Relaxed structures from a DFT study of these cases:
- bis(cyclopentadienyl)ruthenium adsorbed on a full inhibitor layer of butylphosphonic acid (bound by BuPO3H2 → PC4H10O3* + ½ H2; 5.7 per nm²) on bare Ru(0001)
- the reaction RuCp2 → C10H9Ru* + H* (by C-H scission; RuCp2 = bis(cyclopentadienyl)ruthenium) at a full inhibitor layer of butylphosphonic acid (bound by BuPO3H2 → PC4H10O3* + ½ H2; 5.7 per nm²) on bare Ru(0001)
- the reaction [C4H10O3P]H* + RuCp2 → [C4H10O3P]Ru(C5H5)* + CpH (RuCp2 = bis(cyclopentadienyl)ruthenium) at a full inhibitor layer of butylphosphonic acid (bound by BuPO3H2 → PC4H10O3* + ½ H2; 5.7 per nm²) on bare Ru(0001)
- bis(cyclopentadienyl)ruthenium adsorbed on a full inhibitor layer of butylphosphonic acid (bound by BuPO3H2 → PC4H10O3* + ½ H2; 5.7 per nm²), less one molecule per cell, on bare Ru(0001)
- the reaction RuCp2 → C10H9Ru* + H* (by C-H scission; RuCp2 = bis(cyclopentadienyl)ruthenium) at a full inhibitor layer of butylphosphonic acid (bound by BuPO3H2 → PC4H10O3* + ½ H2; 5.7 per nm²), less one molecule per cell, on bare Ru(0001)
- the reaction [C4H10O3P]H* + RuCp2 → [C4H10O3P]Ru(C5H5)* + CpH (RuCp2 = bis(cyclopentadienyl)ruthenium) at a full inhibitor layer of butylphosphonic acid (bound by BuPO3H2 → PC4H10O3* + ½ H2; 5.7 per nm²), less one molecule per cell, on bare Ru(0001)

They can include metastable forms and reference structures, such as a clean host or a free molecule. Learned potentials proposed many of the starting structures, and made any amorphous part.

A slab (C46H100O27P9Ru101), relaxed in r2SCAN+rVV10 with the first 50 atoms held:
283
Lattice="13.485 0 0 -6.7425 11.6784 0 0 0 32.5" pbc="T T F"
Ru 0 1.557 6
Ru 2.697 1.557 6
Ru 5.394 1.557 6
Ru 8.091 1.557 6
Ru 10.788 1.557 6
Ru -1.349 3.893 6
Ru 1.348 3.893 6
Ru 4.045 3.893 6
Ru 6.742 3.893 6
Ru 9.439 3.893 6
Ru -2.697 6.229 6
Ru 0 6.229 6
Ru 2.697 6.229 6
Ru 5.394 6.229 6
Ru 8.091 6.229 6
Ru -4.046 8.564 6
Ru -1.349 8.564 6
Ru 1.348 8.564 6
Ru 4.045 8.564 6
Ru 6.742 8.564 6
Ru -5.394 10.9 6
Ru -2.697 10.9 6
Ru 0 10.9 6
Ru 2.697 10.9 6
Ru 5.394 10.9 6
Ru 1.348 0.779 8.126
Ru 4.045 0.779 8.126
Ru 6.742 0.779 8.126
Ru 9.439 0.779 8.126
Ru 12.136 0.779 8.126
Ru 0 3.114 8.126
Ru 2.697 3.114 8.126
Ru 5.394 3.114 8.126
Ru 8.091 3.114 8.126
Ru 10.788 3.114 8.126
Ru -1.349 5.45 8.126
Ru 1.348 5.45 8.126
Ru 4.045 5.45 8.126
Ru 6.742 5.45 8.126
Ru 9.439 5.45 8.126
Ru -2.697 7.786 8.126
Ru 0 7.786 8.126
Ru 2.697 7.786 8.126
Ru 5.394 7.786 8.126
Ru 8.091 7.786 8.126
Ru -4.046 10.121 8.126
Ru -1.349 10.121 8.126
Ru 1.348 10.121 8.126
Ru 4.045 10.121 8.126
Ru 6.742 10.121 8.126
Ru 5.399 1.554 10.241
Ru 10.787 1.555 10.242
Ru 5.393 6.23 10.249
Ru 0.004 1.563 10.258
Ru 2.698 1.558 10.251
Ru 8.09 1.561 10.257
Ru -1.348 3.889 10.267
Ru 1.343 3.899 10.265
Ru 4.04 3.898 10.251
Ru 6.753 3.892 10.254
Ru 9.428 3.892 10.27
Ru -2.701 6.226 10.266
Ru 0.001 6.225 10.266
Ru 2.689 6.233 10.269
Ru 8.092 6.233 10.256
Ru -4.048 8.56 10.256
Ru -1.345 8.562 10.256
Ru 1.351 8.559 10.268
Ru 4.045 8.562 10.26
Ru 6.741 8.565 10.257
Ru -5.394 10.9 10.259
Ru -2.69 10.895 10.252
Ru 0.01 10.895 10.257
Ru 2.705 10.886 10.256
Ru 5.395 10.898 10.26
Ru 9.436 0.75 12.261
Ru 1.365 0.783 12.297
Ru 4.064 0.781 12.265
Ru 6.733 0.769 12.283
Ru 12.128 0.797 12.268
Ru 0.001 3.11 12.315
Ru 2.691 3.113 12.28
Ru 5.388 3.11 12.256
Ru 8.077 3.088 12.329
Ru 10.771 3.096 12.286
Ru -1.361 5.446 12.302
Ru 6.738 5.445 12.278
Ru 1.349 5.464 12.315
Ru 4.047 5.466 12.296
Ru 9.424 5.459 12.301
Ru -2.693 7.788 12.287
Ru -0.003 7.773 12.289
Ru 2.719 7.803 12.322
Ru 5.397 7.782 12.254
Ru 8.075 7.795 12.299
Ru -4.035 10.122 12.277
Ru -1.314 10.128 12.289
Ru 1.374 10.106 12.283
Ru 4.065 10.093 12.318
Ru 6.745 10.12 12.3
O 9.3 0.593 14.309
O 12.041 0.809 14.326
O 4.076 0.78 14.355
O 2.641 3.138 14.405
O 10.681 3.103 14.37
O 5.216 3.211 14.438
O 6.652 5.273 14.359
O 9.458 5.408 14.438
O -0.154 7.704 14.377
O 8.128 7.942 14.392
O -3.926 10.2 14.416
O 1.535 0.629 14.501
O 7.998 2.828 14.523
O 0.091 3.256 14.498
O 1.385 5.378 14.462
O 4.125 5.487 14.548
O -2.605 8.058 14.52
O 4.316 10.047 14.495
O -1.115 10.098 14.46
O 6.777 0.701 14.568
H 4.276 2.898 14.584
H -0.828 4.46 14.642
O -1.526 5.222 14.637
O 3.044 7.735 14.598
H -3.285 8.806 14.603
O 6.726 10.445 14.589
H -6.045 11.257 14.594
H 3.451 6.812 14.728
H -0.17 11.421 14.76
P 8.183 1.391 14.948
P 1.425 3.909 14.92
P 10.558 4.494 14.942
P 5.307 11.11 14.929
P -3.84 11.664 14.883
P 5.381 4.732 14.953
P -1.163 8.66 14.955
H 5.479 8.495 15.091
O 1.566 9.592 15.526
H 8.212 5.797 15.612
H 1.2 6.513 15.615
O 5.884 7.791 15.647
P 7.467 7.741 15.699
P 2.277 8.343 15.861
O 7.842 6.363 16.348
O 1.445 7.105 16.389
H -0.802 1.695 16.484
C 8.552 1.167 16.698
H 9.6 1.49 16.727
C 1.537 3.878 16.722
H 6.643 4.168 16.747
C 10.342 4.318 16.717
C 5.583 4.431 16.713
H 7.673 9.873 16.67
C 5.214 11.361 16.711
C -3.715 11.622 16.679
H 8.57 0.075 16.81
H 3.45 2.057 16.795
H 9.304 3.983 16.822
C -1.245 8.609 16.758
H 5.046 3.501 16.919
H -4.395 8.87 16.916
H 4.147 11.49 16.916
H 1.694 2.832 16.995
H 10.967 3.477 17.031
H 2.448 4.431 16.981
H -2.3 8.43 16.994
C 7.997 8.878 16.967
H 4.234 9.129 16.986
H -3.192 10.703 16.952
H 0.048 5.391 17.099
H -0.707 7.709 17.063
H -4.729 11.512 17.063
H 0.336 0.609 17.23
C 12.762 0.882 17.211
H -3.472 6.386 17.221
H 5.524 10.451 17.229
H -1.196 10.732 17.17
H 4.774 1.046 17.293
C 3.685 1.144 17.346
H -0.512 3.742 17.275
C 3.388 8.511 17.26
H 0.328 9.929 17.403
C 0.327 4.408 17.48
H -1.842 5.827 17.532
H 5.507 6.462 17.477
H 3.77 7.513 17.476
C -2.892 5.538 17.592
C -0.745 9.811 17.551
H 7.67 2.889 17.671
C 7.801 1.82 17.85
C 5.274 5.451 17.801
H 6.796 1.396 17.944
H 4.202 5.431 18.027
C 7.537 8.54 18.381
H 2.525 10.153 18.363
H 11.444 1.982 18.505
H 6.444 8.62 18.451
C 2.674 9.075 18.491
C 12.34 1.359 18.604
H 7.784 7.5 18.616
H 1.675 8.638 18.585
C 3.223 1.267 18.794
H 2.132 1.397 18.799
H 7.13 5.323 18.834
H 2.286 5.815 18.903
H -0.372 2.021 19.002
H 9.557 2.114 19.027
C 0.552 4.502 18.993
C 10.223 5.263 19.042
C -1.072 9.638 19.029
H 3.636 3.374 19.09
H 9.158 5.01 19.098
C 6.076 5.117 19.054
H -2.153 9.496 19.145
C 8.581 1.635 19.151
H 6.014 4.044 19.239
H 0.766 6.648 19.161
H -5.524 10.501 19.169
H 3.409 0.32 19.314
H 8.792 0.568 19.289
H 1.079 3.604 19.339
H -4.207 9.373 19.311
H 4.425 11.359 19.316
H 10.76 4.372 19.386
C 1.325 5.743 19.416
H -0.615 8.708 19.389
C -5.294 9.457 19.409
H 5.677 0.057 19.548
H 4.969 2.303 19.517
C 3.883 2.409 19.543
H -0.417 4.495 19.504
C 12.05 0.251 19.607
H -3.454 7.342 19.607
H 4.471 9.155 19.677
H 6.142 11.227 19.68
C 3.44 8.798 19.779
H 0.468 10.921 19.838
H 3.506 7.715 19.916
C -0.615 10.802 19.889
C -2.957 6.436 19.959
H -1.883 6.645 19.981
H 5.716 6.947 20.167
H 7.811 3.283 20.332
C 5.643 5.866 20.303
C 7.912 2.198 20.396
H 6.917 1.775 20.546
H 1.514 5.75 20.493
H 11.879 0.655 20.607
H 3.578 2.437 20.59
H 4.605 5.633 20.556
H 0.958 1.359 20.83
C 7.781 9.139 20.838
H 11.136 2.838 20.866
H 2.747 10.518 20.911
H -0.887 10.666 20.938
H -3.285 6.247 20.983
H 6.706 9.278 20.982
C 2.792 9.429 21.003
H 8.014 8.101 21.086
H 1.769 9.067 21.131
H 6.263 5.596 21.161
H 8.502 1.981 21.289
H -5.183 9.781 21.551
C 1.054 1.562 21.885
C 11.237 3.029 21.923
H 1.95 3.615 21.934
H 3.346 9.196 21.915
H -1.333 5.072 21.987
C 1.582 2.754 22.471
C -1.713 4.213 22.517
H 10.417 1.16 22.849
H -6.5 11.377 22.828
C 0.677 0.679 22.945
C 10.855 2.138 22.973
Ru -0.488 2.51 23.093
C 1.536 2.606 23.891
C -1.767 4.055 23.936
C 0.977 1.325 24.184
C 11.152 2.774 24.218
H 1.869 3.333 24.616
H -1.439 4.778 24.667
H 0.814 0.914 25.168
H 10.975 2.36 25.199

A slab (C46H100O27P9Ru101), relaxed in r2SCAN+rVV10 with the first 50 atoms held:
283
Lattice="13.485 0 0 -6.7425 11.6784 0 0 0 32.5" pbc="T T F"
Ru 0 1.557 6
Ru 2.697 1.557 6
Ru 5.394 1.557 6
Ru 8.091 1.557 6
Ru 10.788 1.557 6
Ru -1.349 3.893 6
Ru 1.348 3.893 6
Ru 4.045 3.893 6
Ru 6.742 3.893 6
Ru 9.439 3.893 6
Ru -2.697 6.229 6
Ru 0 6.229 6
Ru 2.697 6.229 6
Ru 5.394 6.229 6
Ru 8.091 6.229 6
Ru -4.046 8.564 6
Ru -1.349 8.564 6
Ru 1.348 8.564 6
Ru 4.045 8.564 6
Ru 6.742 8.564 6
Ru -5.394 10.9 6
Ru -2.697 10.9 6
Ru 0 10.9 6
Ru 2.697 10.9 6
Ru 5.394 10.9 6
Ru 1.348 0.779 8.126
Ru 4.045 0.779 8.126
Ru 6.742 0.779 8.126
Ru 9.439 0.779 8.126
Ru 12.136 0.779 8.126
Ru 0 3.114 8.126
Ru 2.697 3.114 8.126
Ru 5.394 3.114 8.126
Ru 8.091 3.114 8.126
Ru 10.788 3.114 8.126
Ru -1.349 5.45 8.126
Ru 1.348 5.45 8.126
Ru 4.045 5.45 8.126
Ru 6.742 5.45 8.126
Ru 9.439 5.45 8.126
Ru -2.697 7.786 8.126
Ru 0 7.786 8.126
Ru 2.697 7.786 8.126
Ru 5.394 7.786 8.126
Ru 8.091 7.786 8.126
Ru -4.046 10.121 8.126
Ru -1.349 10.121 8.126
Ru 1.348 10.121 8.126
Ru 4.045 10.121 8.126
Ru 6.742 10.121 8.126
Ru 0.005 1.561 10.249
Ru 5.399 1.553 10.241
Ru 10.785 1.554 10.239
Ru 2.698 1.559 10.25
Ru 8.091 1.561 10.256
Ru -1.346 3.901 10.263
Ru 1.346 3.901 10.259
Ru 4.041 3.896 10.251
Ru 6.753 3.893 10.258
Ru 9.425 3.894 10.262
Ru -2.698 6.225 10.27
Ru -0.001 6.225 10.266
Ru 2.689 6.232 10.267
Ru 5.395 6.228 10.252
Ru 8.088 6.234 10.263
Ru -4.051 8.558 10.262
Ru -1.346 8.564 10.257
Ru 1.352 8.561 10.266
Ru 4.047 8.562 10.258
Ru 6.743 8.563 10.262
Ru -5.394 10.898 10.261
Ru -2.692 10.893 10.253
Ru 0.01 10.895 10.259
Ru 2.704 10.887 10.258
Ru 5.396 10.895 10.257
Ru 1.361 0.782 12.293
Ru 4.06 0.779 12.263
Ru 6.737 0.771 12.281
Ru 9.442 0.753 12.262
Ru 12.129 0.795 12.254
Ru 0 3.108 12.293
Ru 2.686 3.115 12.282
Ru 5.386 3.105 12.257
Ru 8.086 3.089 12.328
Ru 10.781 3.107 12.267
Ru 6.736 5.44 12.295
Ru 9.42 5.444 12.292
Ru -1.357 5.459 12.329
Ru 1.34 5.461 12.316
Ru 4.043 5.461 12.29
Ru -2.695 7.79 12.288
Ru 0 7.78 12.285
Ru 2.721 7.802 12.314
Ru 5.399 7.78 12.256
Ru 8.072 7.79 12.32
Ru -4.04 10.12 12.284
Ru -1.318 10.134 12.293
Ru 1.375 10.104 12.289
Ru 4.066 10.096 12.318
Ru 6.742 10.116 12.303
O 9.345 0.614 14.321
O 4.055 0.772 14.346
O 12.044 0.832 14.319
O 0.054 3.121 14.427
O 2.585 3.148 14.395
O 5.188 3.182 14.444
O 6.628 5.218 14.414
O 1.306 5.349 14.442
O 9.421 5.308 14.382
O -0.126 7.758 14.365
O 8.133 7.917 14.447
O -3.944 10.195 14.436
O 1.523 0.623 14.502
O 6.804 0.715 14.549
O 8.06 2.84 14.519
O 10.889 3.212 14.467
O -1.51 5.478 14.538
O 4.096 5.475 14.512
O -2.606 8.075 14.505
O -1.131 10.124 14.478
O 4.299 10.089 14.504
H 4.259 2.839 14.583
H -1.637 2.952 14.594
O 3.064 7.74 14.563
H -3.285 8.825 14.603
O 6.71 10.451 14.603
H -6.051 11.253 14.597
H 3.45 6.81 14.708
H -0.156 11.437 14.748
P 8.212 1.4 14.941
P 1.314 3.874 14.878
P 10.714 4.765 14.944
P -1.166 8.675 14.946
P 5.301 11.137 14.936
P -3.857 11.66 14.894
P 5.322 4.701 14.963
H 5.489 8.505 15.06
O 1.577 9.619 15.405
H 7.772 5.656 15.649
H 1.188 6.567 15.635
O 5.855 7.795 15.63
P 7.435 7.711 15.736
P 2.299 8.394 15.803
O 7.726 6.315 16.392
O 1.494 7.157 16.384
H 0.231 1.088 16.508
H 4.85 1.134 16.597
C 8.486 1.166 16.702
H 12.199 1.899 16.677
C 1.452 3.859 16.675
H 9.442 3.997 16.662
C 5.357 4.424 16.74
C 10.426 4.481 16.7
C -1.259 8.575 16.746
C 5.286 11.441 16.72
C -3.69 11.667 16.7
H 8.414 0.078 16.822
H 9.546 1.417 16.831
H 4.174 9.384 16.813
H 7.714 9.815 16.789
H 3.422 2.078 16.918
H 4.781 3.504 16.863
H 2.417 4.345 16.862
H 1.567 2.815 16.977
H 11.125 3.705 17.021
H 6.391 4.157 16.966
H -0.029 5.41 17.019
H -0.803 7.618 17.013
H -2.326 8.482 16.966
H -3.253 10.707 16.989
H 4.242 11.486 17.04
C 12.776 1.054 17.065
C 7.93 8.788 17.081
H 2.056 0.03 17.15
C 3.924 1.144 17.18
H -4.467 8.702 17.167
C 3.431 8.682 17.166
H 0.38 9.867 17.222
H 5.742 10.59 17.234
H -3.568 6.496 17.306
H 3.848 5.798 17.43
H 3.95 7.752 17.385
H -1.173 10.638 17.36
H 6.592 1.789 17.538
C 0.378 4.531 17.524
C -0.639 9.705 17.562
C 7.658 1.893 17.749
H 7.881 2.964 17.715
H -0.46 3.843 17.663
C 4.844 5.456 17.73
C -3.083 5.611 17.721
H 5.498 6.328 17.736
H -2.062 5.893 17.984
H 2.229 10.152 18.2
H 6.17 8.505 18.305
C 7.257 8.414 18.406
C 2.745 9.212 18.422
C -0.45 1.23 18.556
H 7.457 7.361 18.628
C 4.252 1.144 18.669
H 0.219 2.082 18.703
H 8.597 4.99 18.687
H 1.707 5.697 18.718
H 1.976 8.505 18.748
H 4.904 0.298 18.904
H 0.095 0.36 18.934
H 4.846 2.037 18.872
C 0.949 4.923 18.884
H 11.232 2.322 19.033
C 9.647 5.145 18.966
C 7.977 1.359 19.144
H 4.028 4.04 19.123
C 4.77 4.847 19.129
C -0.652 9.4 19.059
H 7.624 0.324 19.209
H -2.553 8.37 19.16
H -0.059 8.497 19.237
H 4.509 10.136 19.243
H 11.101 0.587 19.313
H 9.065 1.311 19.25
H 1.479 4.062 19.31
H 10.03 4.157 19.252
C 11.778 1.44 19.384
H 2.386 1.983 19.384
H 5.733 4.374 19.357
H 7.486 10.319 19.372
H 2.455 0.226 19.487
H -0.579 6.322 19.519
H -2.656 10.097 19.501
C 3.046 1.138 19.595
H -4.656 9.23 19.614
C -2.042 9.205 19.641
C 7.738 9.272 19.569
C 3.725 9.441 19.566
H -0.137 10.205 19.597
H 4.232 8.499 19.787
C -0.087 5.416 19.88
H 9.285 7.052 19.929
H -0.863 4.663 20.048
H 3.477 6.349 20.011
H 7.772 3.209 20.25
C 4.426 5.847 20.22
C 9.729 6.083 20.158
H 6.318 2.209 20.271
C 7.408 2.18 20.291
H 5.2 6.614 20.305
H 12.01 1.59 20.44
H -2.719 6.261 20.45
H 3.353 1.208 20.641
H 2.558 10.925 20.636
H -2.007 8.988 20.711
H 0.366 5.649 20.847
C 3.05 9.967 20.825
C 7.155 8.851 20.911
H 6.072 8.973 20.933
H 9.21 5.668 21.026
H 7.372 7.799 21.118
H 10.133 3.166 21.237
H 4.337 5.361 21.194
H 2.287 9.269 21.177
H 7.71 1.777 21.259
H 3.768 10.116 21.634
H 6.993 4.982 21.659
H 7.573 9.444 21.728
C 10.269 3.164 22.308
C 7.11 4.89 22.728
H -2.175 5.11 22.692
H 9.369 1.206 22.926
C 10.892 4.194 23.079
C 9.859 2.127 23.202
H 6.152 2.913 23.168
H 8.163 6.786 23.292
C 6.66 3.795 23.529
C 7.724 5.847 23.594
Ru 8.822 3.972 23.715
C 10.224 2.519 24.527
C 10.863 3.795 24.451
C 6.994 4.076 24.89
C 7.652 5.344 24.93
H -2.229 4.358 25.283
H 10.051 1.949 25.427
H 6.785 3.443 25.738
H 8.028 5.836 25.813

A slab (C42H90O24P8Ru101), relaxed in r2SCAN+rVV10 with the first 50 atoms held:
265
Lattice="13.485 0 0 -6.7425 11.6784 0 0 0 32.5" pbc="T T F"
Ru 0 1.557 6
Ru 2.697 1.557 6
Ru 5.394 1.557 6
Ru 8.091 1.557 6
Ru 10.788 1.557 6
Ru -1.349 3.893 6
Ru 1.348 3.893 6
Ru 4.045 3.893 6
Ru 6.742 3.893 6
Ru 9.439 3.893 6
Ru -2.697 6.229 6
Ru 0 6.229 6
Ru 2.697 6.229 6
Ru 5.394 6.229 6
Ru 8.091 6.229 6
Ru -4.046 8.564 6
Ru -1.349 8.564 6
Ru 1.348 8.564 6
Ru 4.045 8.564 6
Ru 6.742 8.564 6
Ru -5.394 10.9 6
Ru -2.697 10.9 6
Ru 0 10.9 6
Ru 2.697 10.9 6
Ru 5.394 10.9 6
Ru 1.348 0.779 8.126
Ru 4.045 0.779 8.126
Ru 6.742 0.779 8.126
Ru 9.439 0.779 8.126
Ru 12.136 0.779 8.126
Ru 0 3.114 8.126
Ru 2.697 3.114 8.126
Ru 5.394 3.114 8.126
Ru 8.091 3.114 8.126
Ru 10.788 3.114 8.126
Ru -1.349 5.45 8.126
Ru 1.348 5.45 8.126
Ru 4.045 5.45 8.126
Ru 6.742 5.45 8.126
Ru 9.439 5.45 8.126
Ru -2.697 7.786 8.126
Ru 0 7.786 8.126
Ru 2.697 7.786 8.126
Ru 5.394 7.786 8.126
Ru 8.091 7.786 8.126
Ru -4.046 10.121 8.126
Ru -1.349 10.121 8.126
Ru 1.348 10.121 8.126
Ru 4.045 10.121 8.126
Ru 6.742 10.121 8.126
Ru 5.402 1.557 10.246
Ru 10.777 1.552 10.244
Ru 0 6.225 10.236
Ru 0.004 1.563 10.253
Ru 2.699 1.56 10.254
Ru 8.101 1.56 10.264
Ru -1.354 3.889 10.257
Ru 1.343 3.897 10.255
Ru 4.044 3.895 10.256
Ru 6.752 3.897 10.266
Ru 9.432 3.896 10.263
Ru -2.705 6.22 10.253
Ru 2.697 6.228 10.254
Ru 5.401 6.231 10.252
Ru 8.091 6.231 10.256
Ru -4.055 8.562 10.262
Ru -1.351 8.56 10.25
Ru 1.349 8.562 10.272
Ru 4.048 8.575 10.253
Ru 6.743 8.567 10.265
Ru -5.396 10.899 10.267
Ru -2.693 10.894 10.255
Ru 0.018 10.884 10.267
Ru 2.696 10.891 10.286
Ru 5.394 10.9 10.266
Ru 1.368 0.791 12.298
Ru 4.069 0.783 12.271
Ru 6.745 0.753 12.263
Ru 9.432 0.778 12.322
Ru 12.122 0.822 12.263
Ru -0.022 3.124 12.3
Ru 2.684 3.121 12.286
Ru 5.384 3.113 12.274
Ru 8.097 3.125 12.325
Ru 10.77 3.147 12.276
Ru -1.386 5.428 12.27
Ru 9.466 5.429 12.277
Ru 1.339 5.469 12.286
Ru 4.051 5.463 12.289
Ru 6.755 5.45 12.316
Ru -0.032 7.744 12.275
Ru -2.723 7.755 12.282
Ru 2.74 7.786 12.281
Ru 5.4 7.796 12.254
Ru 8.075 7.785 12.321
Ru -4.04 10.126 12.293
Ru -1.328 10.107 12.284
Ru 4.076 10.122 12.33
Ru 6.739 10.127 12.316
Ru 1.365 10.063 12.361
O 12 0.949 14.318
O -0.376 7.533 14.347
O 6.763 0.72 14.44
O 4.131 0.77 14.409
O 0.027 3.234 14.397
O 2.582 3.2 14.435
O 1.315 5.411 14.394
O -1.249 9.987 14.385
O -3.954 10.225 14.444
O 1.581 0.697 14.491
O 9.244 0.756 14.469
O 7.996 2.989 14.472
O 5.119 3.233 14.512
O 6.631 5.265 14.488
O 3.24 7.801 14.464
O 8.095 7.926 14.45
O -2.77 7.95 14.547
O 4.278 10.209 14.527
H 4.117 3.034 14.584
O 4.099 5.521 14.553
H -3.458 8.671 14.63
H -6.072 11.345 14.64
H 5.822 0.89 14.709
H 3.571 6.855 14.692
O 1.49 9.563 14.67
O 6.683 10.573 14.682
P 2.906 0.003 14.906
P 8.057 1.555 14.94
P 1.293 3.939 14.865
P -1.319 8.573 14.903
P 5.315 4.745 15.02
P 5.267 11.269 14.97
H 5.551 8.569 15.065
H 1.252 6.613 15.417
P 2.229 8.533 15.453
H 7.565 5.694 15.715
O 5.879 7.912 15.716
P 7.462 7.762 15.778
O 1.488 7.314 16.111
H -0.738 1.894 16.411
O 7.751 6.367 16.436
H -0.228 5.609 16.576
C 7.911 1.523 16.728
C 1.27 4.04 16.661
C -1.275 8.628 16.706
H 7.771 9.874 16.68
C 5.156 11.629 16.741
C -3.765 11.675 16.707
H 3.185 2.137 16.827
C 5.372 4.511 16.81
H 4.095 9.037 16.82
H 2.88 10.296 16.835
H -1.166 10.784 16.823
H 10.849 0.225 16.896
H 2.188 4.571 16.942
C 3.024 9.219 16.918
H 6.849 1.658 16.969
H 4.782 3.609 16.995
H 6.41 4.23 17.017
H -0.689 7.77 17.038
C 8.026 8.88 17.04
H -3.205 10.793 17.025
H 8.18 0.517 17.065
H 9.791 2.499 17.147
H 1.334 3.033 17.08
H 8.434 3.582 17.075
H -2.301 8.461 17.052
H -4.368 8.81 17.065
H 0.345 9.993 17.11
H -4.787 11.519 17.052
H 0.343 0.793 17.229
C 12.785 1.12 17.182
H -0.814 4.103 17.219
C 0.051 4.774 17.224
H 4.624 1.257 17.292
C -0.725 9.914 17.317
H 5.343 10.726 17.328
C 3.53 1.252 17.368
C 8.737 2.593 17.432
H 5.123 6.607 17.355
C 4.924 5.618 17.766
H 3.838 5.558 17.9
H 1.45 8.711 18.33
C 2.541 8.707 18.274
H 11.345 2.086 18.431
H 2.841 7.664 18.405
C 7.433 8.632 18.424
H 6.342 8.738 18.376
C 12.367 1.711 18.53
C 0.326 5.291 18.632
H 1.12 6.044 18.57
H -0.495 2.587 18.736
H -1.337 6.681 18.703
H 7.631 7.605 18.742
C 3.099 1.331 18.83
C -0.989 9.962 18.818
H 2.004 1.372 18.867
C 8.579 2.516 18.945
H 5.932 0.431 19.04
H 6.679 5.721 18.984
H -2.073 9.918 18.988
H 3.392 3.462 19.085
C 5.62 5.48 19.119
H -5.585 10.622 19.079
H 7.509 2.491 19.187
H 0.727 4.474 19.248
H 2.883 10.609 19.219
H 3.383 0.403 19.34
H 8.992 1.566 19.308
H 8.814 4.628 19.312
C -0.904 5.877 19.303
H -0.581 9.057 19.286
H 5.587 4.436 19.443
H -1.678 5.118 19.426
H 4.2 9.476 19.405
C 3.106 9.551 19.41
H 0.675 11.231 19.38
H 10.308 3.711 19.46
C -5.489 9.6 19.458
C -0.411 11.197 19.49
H 5.131 11.529 19.546
C 3.678 2.524 19.569
H 4.77 2.476 19.584
H -4.413 9.415 19.568
C 12.439 0.767 19.721
C 9.236 3.682 19.662
H -0.015 0.483 19.942
H 5.011 7.412 19.891
H -3.538 6.495 20.103
C 5.003 6.362 20.191
H -0.687 6.28 20.295
H 3.962 6.076 20.369
H 12.031 1.237 20.619
H 3.333 2.565 20.604
H -0.64 11.225 20.558
H 9.107 3.633 20.744
H 6.248 9.71 20.734
C 2.565 9.15 20.775
H 1.479 9.271 20.812
C 7.314 9.479 20.811
H 2.788 8.103 20.991
H 5.538 6.288 21.14
C -3.719 6.82 21.116
H 7.411 8.467 21.207
H -1.394 3.821 21.383
H -2.121 8.354 21.435
H -5.735 10.163 21.542
H 2.997 9.756 21.573
H 7.995 5.6 21.738
C -2.967 7.807 21.823
C 8.736 6.345 21.984
C -1.547 4.191 22.385
H 0.095 5.696 22.623
Ru -2.815 5.898 22.875
C -0.76 5.187 23.041
H 10.163 3.024 23.093
C -3.533 7.943 23.127
C 8.85 7.04 23.227
C 10.916 3.772 23.29
H -3.19 8.613 23.901
H 8.212 6.911 24.087
C -1.296 5.383 24.35
C -2.415 4.508 24.504
H -0.92 6.068 25.093
H 10.453 4.417 25.383
